Relaxed surfaces of BiSc3Te2 (R-3m)

Miller indices refer to the conventional cell with roughly a = 4.2 Å, c = 30.9 Å. A slab's termination, or an adsorbate's site, needn't be the most stable one. Unless it was free, the lattice is the bulk crystal's, which may come from another functional.

A (01-12) slab (3 Bi, 9 Sc and 6 Te atoms), relaxed in RPBE:
18
Lattice="4.2635 0 0 0 10.6741 0 0 0 25.2732" pbc="T T F"
Te 0 2.224 7.542
Sc 2.132 0.262 8.513
Bi 0 8.851 8.734
Sc 2.132 3.435 9.219
Sc 2.132 7.144 9.939
Te 0 5.065 10.619
Te 2.132 1.323 11.188
Sc 0 9.99 11.746
Sc 0 2.783 12.637
Bi 2.132 8.12 12.637
Sc 0 6.249 13.527
Te 2.132 4.243 14.085
Te 0 0.501 14.654
Sc 2.132 9.096 15.334
Sc 2.132 2.131 16.054
Bi 0 7.388 16.539
Sc 2.132 5.303 16.76
Te 0 3.341 17.731

A (01-12) slab with N added as an adsorbate (6 Bi, 1 N, 18 Sc and 12 Te atoms), relaxed in RPBE with the first 24 atoms held:
37
Lattice="8.5269 0 0 0 10.6741 0 0 0 25.2732" pbc="T T F"
Te 0 2.224 6.292
Te 4.263 2.224 6.292
Sc 2.132 0.262 7.263
Sc 6.395 0.262 7.263
Bi 0 8.851 7.484
Bi 4.263 8.851 7.484
Sc 2.132 3.435 7.969
Sc 6.395 3.435 7.969
Sc 2.132 7.144 8.689
Sc 6.395 7.144 8.689
Te 0 5.065 9.369
Te 4.263 5.065 9.369
Te 2.132 1.323 9.938
Te 6.395 1.323 9.938
Sc 0 9.99 10.496
Sc 4.263 9.99 10.496
Sc 0 2.783 11.387
Sc 4.263 2.783 11.387
Bi 2.132 8.12 11.387
Bi 6.395 8.12 11.387
Sc 0 6.249 12.277
Sc 4.263 6.249 12.277
Te 2.132 4.243 12.835
Te 6.395 4.243 12.835
Te 4.338 0.525 13.348
Te 8.452 0.525 13.348
Sc 6.395 9.073 14.094
Sc 2.132 9.292 14.551
Sc 6.395 2.122 14.804
Sc 2.132 1.657 15.32
Bi 4.291 7.301 15.258
Bi 8.5 7.301 15.258
Sc 2.132 5.245 15.533
Sc 6.395 5.274 15.553
N 2.132 10.582 15.914
Te 4.324 3.37 16.548
Te 8.466 3.37 16.548

A (01-12) slab (6 Bi, 18 Sc and 12 Te atoms), relaxed in RPBE with the first 24 atoms held:
36
Lattice="8.5269 0 0 0 10.6741 0 0 0 25.2732" pbc="T T F"
Te 0 2.224 6.292
Te 4.263 2.224 6.292
Sc 2.132 0.262 7.263
Sc 6.395 0.262 7.263
Bi 0 8.851 7.484
Bi 4.263 8.851 7.484
Sc 2.132 3.435 7.969
Sc 6.395 3.435 7.969
Sc 2.132 7.144 8.689
Sc 6.395 7.144 8.689
Te 0 5.065 9.369
Te 4.263 5.065 9.369
Te 2.132 1.323 9.938
Te 6.395 1.323 9.938
Sc 0 9.99 10.496
Sc 4.263 9.99 10.496
Sc 0 2.783 11.387
Sc 4.263 2.783 11.387
Bi 2.132 8.12 11.387
Bi 6.395 8.12 11.387
Sc 0 6.249 12.277
Sc 4.263 6.249 12.277
Te 2.132 4.243 12.835
Te 6.395 4.243 12.835
Te 4.265 0.502 13.406
Te 8.526 0.502 13.406
Sc 2.132 9.1 14.083
Sc 6.395 9.095 14.081
Sc 2.132 2.133 14.813
Sc 6.395 2.131 14.802
Bi 0 7.393 15.291
Bi 4.263 7.393 15.291
Sc 2.132 5.311 15.504
Sc 6.395 5.31 15.507
Te -0.001 3.348 16.48
Te 4.264 3.348 16.48
